Relaxed surfaces of Cs2CdHgF6 (Fm-3m)

Miller indices refer to the conventional cell with roughly a = 9.1 Å. A slab's termination, or an adsorbate's site, needn't be the most stable one. Unless it was free, the lattice is the bulk crystal's, which may come from another functional.

A (100) slab (3 Cd, 6 Cs, 18 F and 3 Hg atoms), relaxed in PBEsol with the first 10 atoms held:
30
Lattice="6.3869 0 0 0 6.3869 0 0 0 27.7093" pbc="T T F"
Hg 0 0 12.706
F 1.624 1.624 12.706
F 4.763 1.624 12.706
Cd 3.193 3.193 12.706
F 1.624 4.763 12.706
F 4.763 4.763 12.706
F 3.193 3.193 14.926
F 0 0 15.003
Cs 3.193 0 14.964
Cs 0 3.193 14.964
Cd 0 0 8.223
F 1.576 1.576 8.181
F 4.811 1.576 8.181
Hg 3.193 3.193 8.184
F 1.576 4.811 8.181
F 4.811 4.811 8.181
F 0 0 10.402
Cs 3.193 0 10.407
Cs 0 3.193 10.407
F 3.193 3.193 10.492
Cd 0 0 17.24
F 1.564 1.564 17.2
F 4.823 1.564 17.2
Hg 3.193 3.193 17.217
F 1.564 4.823 17.2
F 4.823 4.823 17.2
Cs 3.193 0 19.288
Cs 0 3.193 19.288
F 0 0 19.422
F 3.193 3.193 19.447

A (110) slab (4 Cd, 8 Cs, 24 F and 4 Hg atoms), relaxed in PBEsol:
40
Lattice="6.3869 0 0 0 9.0324 0 0 0 29.2086" pbc="T T F"
F 1.602 0 8.504
F 5.144 4.516 8.668
Cs 0.128 2.265 9.735
Cs 0.128 6.767 9.735
Hg 3.181 0 9.817
F 3.243 2.36 9.929
Cd 3.462 4.516 9.919
F 3.243 6.672 9.929
F 4.896 0 11.078
F 1.602 4.516 11.128
F 1.631 0 11.631
F 4.714 4.516 11.759
Cd 6.341 0 12.981
Cs 3.191 2.25 13.014
F 6.379 2.2 12.965
Hg 0.107 4.516 13.023
Cs 3.191 6.782 13.014
F 6.379 6.832 12.965
F 4.661 0 14.354
F 1.76 4.516 14.48
F 1.433 0 14.729
F 4.919 4.516 14.855
Hg 3.086 0 16.186
Cs 0.003 2.266 16.195
F 3.201 2.316 16.244
Cd 3.24 4.516 16.228
F 3.201 6.716 16.244
Cs 0.003 6.766 16.195
F 4.866 0 17.45
F 1.563 4.516 17.577
F 1.592 0 18.081
F 4.684 4.516 18.13
Cd 6.118 0 19.29
F 6.337 2.156 19.279
F 6.337 6.876 19.279
Hg 0.012 4.516 19.391
Cs 3.066 2.251 19.474
Cs 3.066 6.781 19.474
F 4.436 0 20.541
F 1.592 4.516 20.705

A (100) slab (3 Cd, 6 Cs, 18 F and 3 Hg atoms), relaxed in PBEsol:
30
Lattice="6.3869 0 0 0 6.3869 0 0 0 29.9286" pbc="T T F"
F 3.193 3.193 8.249
Cs 3.193 0 8.341
Cd 3.193 3.193 10.333
F 1.65 1.485 10.426
F 4.737 1.485 10.426
F 1.65 4.901 10.426
F 4.737 4.901 10.426
Hg 0 0 10.505
F 3.193 3.193 12.527
Cs 0 3.193 12.622
Cs 3.193 0 12.721
F 0 0 12.816
Cd 0 0 14.964
F 1.585 1.602 14.964
F 4.802 1.602 14.964
Hg 3.193 3.193 14.964
F 1.585 4.785 14.964
F 4.802 4.785 14.964
F 0 0 17.112
Cs 3.193 0 17.207
Cs 0 3.193 17.306
F 3.193 3.193 17.402
Hg 0 0 19.424
F 1.65 1.485 19.503
F 4.737 1.485 19.503
F 1.65 4.901 19.503
F 4.737 4.901 19.503
Cd 3.193 3.193 19.596
Cs 3.193 0 21.587
F 3.193 3.193 21.679

A (210) slab (6 Cd, 12 Cs, 36 F and 6 Hg atoms), relaxed in PBEsol:
60
Lattice="9.0324 0 0 -4.5162 10.0985 0 0 0 28.5329" pbc="T T F"
F -0.087 2.199 8.396
Cs -2.288 7.317 8.393
F 6.436 4.309 8.524
F 2.504 3.759 9.078
Hg -0.045 4.039 9.157
Cd 4.532 4.073 9.317
F -0.225 9.146 9.379
F 4.709 9.062 9.365
F -0.089 5.93 9.901
Cs 6.866 0.689 10.015
Cs 2.17 0.987 10.267
F 4.647 5.92 10.388
F 4.785 2.69 10.966
Cd 0.005 8.09 11.22
F -2.179 7.897 11.313
Hg 4.491 8.069 11.273
F -0.035 3.141 11.389
F 2.171 8.053 11.373
Cs 2.228 5.075 12.242
F -0.015 0.094 12.294
Cs -2.229 5.023 12.312
F -0.027 10.016 12.405
F 0.024 6.909 13.084
Hg 4.536 1.998 13.234
F 2.246 2.079 13.214
Cd 0.006 2.051 13.285
F 4.447 7.081 13.277
F 6.813 2.045 13.371
F 4.48 4.099 14.102
Cs -2.271 9.068 14.253
Cs 2.271 9.109 14.28
F 0.036 3.98 14.431
F -2.297 6.034 15.162
Cd 4.51 6.028 15.248
F 0.069 0.998 15.256
F 2.27 6 15.318
Hg -0.02 6.081 15.299
F 4.492 1.17 15.449
F 0.027 8.162 16.128
Cs 6.746 3.055 16.221
F 4.532 7.985 16.239
Cs 2.288 3.003 16.291
F 4.551 4.938 17.144
F 2.345 0.026 17.16
F 6.695 0.182 17.22
Hg 0.025 0.009 17.26
Cd -0.005 10.087 17.313
F -0.269 5.389 17.567
F -0.131 2.159 18.145
Cs 2.347 7.092 18.266
Cs -2.35 7.39 18.518
F 4.605 2.149 18.632
Cd -0.016 4.006 19.216
F 0.225 9.032 19.154
F 4.324 9.115 19.168
Hg 4.561 4.04 19.376
F 2.013 4.32 19.454
F 7.113 3.769 20.009
Cs 6.804 0.762 20.14
F 4.604 5.88 20.137

A (211) slab (6 Cd, 12 Cs, 36 F and 6 Hg atoms), relaxed in PBEsol:
60
Lattice="6.3869 0 0 0 15.6446 0 0 0 27.474" pbc="T T F"
F 3.525 8.982 7.707
F 4.25 1.244 8.18
Hg 3.156 2.6 9.132
Cs 3.324 6.505 9.061
Cd 3.264 10.362 9.148
F 0.224 6.622 9.347
Cs 3.28 14.305 9.318
F 0.181 14.45 9.409
F 1.788 3.89 9.885
F 1.73 11.603 9.867
F 4.71 11.685 9.976
F 4.838 3.915 10.132
Cd 0.057 5.21 10.896
Cs 0.055 9.023 10.941
F 3.201 8.969 10.854
Hg 0.073 13.003 10.925
Cs 6.322 1.243 11.021
F 3.076 1.188 11.06
F 4.888 6.466 11.948
F 1.686 6.356 11.975
F 4.769 14.357 12.036
F 1.723 14.251 12.128
F 0.157 3.844 12.618
F 0.058 11.624 12.597
Cs 3.281 3.906 12.838
Hg 3.244 7.753 12.844
Cs 3.241 11.717 12.805
Cd 3.217 15.634 12.921
F 4.842 9.173 13.636
F 1.594 9.117 13.7
F 1.648 1.257 13.838
F 4.788 1.313 13.774
Hg 0.05 2.677 14.63
Cs 0.087 6.524 14.636
Cd 0.024 10.441 14.553
Cs 0.047 14.357 14.669
F 3.35 6.585 14.856
F 3.252 14.45 14.877
F 4.916 11.823 15.346
F 1.576 11.717 15.438
F 1.695 3.964 15.526
F 4.879 4.073 15.499
F 6.27 9.242 16.414
Cs 3.249 1.407 16.533
Cs 3.128 9.186 16.453
Hg 3.266 13.071 16.549
F 0.008 1.461 16.62
Cd 3.251 5.22 16.578
F 1.645 6.515 17.342
F 1.517 14.389 17.498
F 4.981 6.54 17.589
F 4.923 14.471 17.607
F 3.418 3.807 18.127
F 3.375 11.624 18.065
Cs 0.087 11.77 18.156
Cd 0.07 0.067 18.326
Hg 6.35 7.83 18.342
Cs 0.131 3.924 18.413
F 1.057 9.185 19.294
F 0.332 1.448 19.767
